Relaxed surfaces of CdAsSbCs4 (R3m)

Miller indices refer to the conventional cell with roughly a = 6.5 Å, c = 30.3 Å. A slab's termination, or an adsorbate's site, needn't be the most stable one. Unless it was free, the lattice is the bulk crystal's, which may come from another functional.

A (0001) slab (2 As, 2 Cd, 8 Cs and 2 Sb atoms), relaxed in r2SCAN with the first 6 atoms held:
14
Lattice="6.4796 0 0 -3.2398 5.6115 0 0 0 34.0348" pbc="T T F"
Cs 0 0 13.593
As 0 3.741 14.663
Cs 3.24 1.87 15.77
Cs 0 3.741 18.265
Sb 3.24 1.87 19.59
Cs 0 0 20.782
Cs 0 0 8.245
Sb 0 3.741 9.506
Cs 3.24 1.87 10.777
Cd 0 3.741 12.179
Cd 3.24 1.87 22.266
Cs 0 3.741 23.566
As 3.24 1.87 24.748
Cs 0 0 25.769

A (11-20) slab (4 As, 4 Cd, 16 Cs and 4 Sb atoms), relaxed in r2SCAN with the first 14 atoms held:
28
Lattice="10.747 0 0 -3.9067 10.5211 0 0 0 26.0994" pbc="T T F"
Cs 8.713 1.24 11.43
Cs 2.712 3.002 11.43
Sb 6.293 4.332 11.43
Cd -1.952 5.261 11.43
As 0.372 6.124 11.43
Cs 3.748 7.378 11.43
Cs -1.933 9.259 11.43
Cd 0.001 0.001 14.67
As 2.325 0.863 14.67
Cs 5.702 2.117 14.67
Cs 0.02 3.998 14.67
Cs 6.76 6.501 14.67
Cs 0.758 8.263 14.67
Sb 4.34 9.593 14.67
Cs 5.648 2.004 8.143
Cs 6.539 6.635 8.145
Cs 0.186 3.736 8.224
Sb 4.312 9.629 8.247
Cd -3.89 10.481 8.213
Cs 0.746 8.483 8.295
As 2.325 0.862 8.514
As 0.372 6.122 17.585
Cs 2.699 3.222 17.804
Sb 6.266 4.369 17.852
Cd -1.937 5.221 17.886
Cs -1.768 8.996 17.876
Cs 8.492 1.375 17.954
Cs 3.694 7.264 17.956

A (10-11) slab (3 As, 3 Cd, 12 Cs and 3 Sb atoms), relaxed in r2SCAN with the first 9 atoms held:
21
Lattice="6.4796 0 0 -3.2398 10.247 0 0 0 31.6193" pbc="T T F"
Cs 0 9.138 12.395
Cs 0 2.07 13.707
Cs 3.24 7.004 14.694
As 3.24 3.463 15.351
Cd 3.24 1.026 15.803
Sb 0 8.649 16.291
Cs 0 4.893 16.988
Cs 3.24 10.162 17.912
Cs 3.24 3.094 19.224
Cs 3.24 1.295 8.34
Cs 0 5.975 9.122
As 0 2.486 9.959
Cd 0 0.005 10.23
Sb 3.24 7.62 10.661
Cs 3.24 3.946 11.589
Cs 0 8.084 20.19
As 0 4.543 20.773
Cd 0 2.147 21.422
Sb 3.24 9.74 21.885
Cs 3.24 5.947 22.333
Cs 3.24 0.716 23.575

A (1 0 -1 10) slab (4 As, 4 Cd, 16 Cs and 4 Sb atoms), relaxed in r2SCAN with the first 14 atoms held:
28
Lattice="6.4796 0 0 0 21.2457 0 0 0 29.2625" pbc="T T F"
Cs 0 8.856 12.647
Sb 3.24 6.643 12.81
Cs 0 4.368 13.089
Cd 0 12.849 13.121
Cs 0 21.137 13.512
As 3.24 18.965 13.599
Cs 0 16.811 13.655
Cs 3.24 13.796 15.308
Sb 0 11.584 15.471
Cs 3.24 9.309 15.75
Cd 3.24 17.79 15.782
Cs 3.24 4.832 16.173
Cs 3.24 0.506 16.316
As 0 2.66 16.26
Cs 0 7.509 8.113
Cs 0 11.656 8.343
As 3.24 9.474 8.501
Cd 3.24 7.999 10.497
Cs 3.24 16.22 10.915
As 0 14.166 11.013
Cs 3.24 11.912 11.268
Cs 0 18.81 17.88
Sb 3.24 16.512 18.133
Cs 0 14.306 18.37
Cd 0 1.583 18.505
Sb 0 0.19 20.787
Cs 3.24 19.133 21.022
Cs 3.24 2.265 21.106
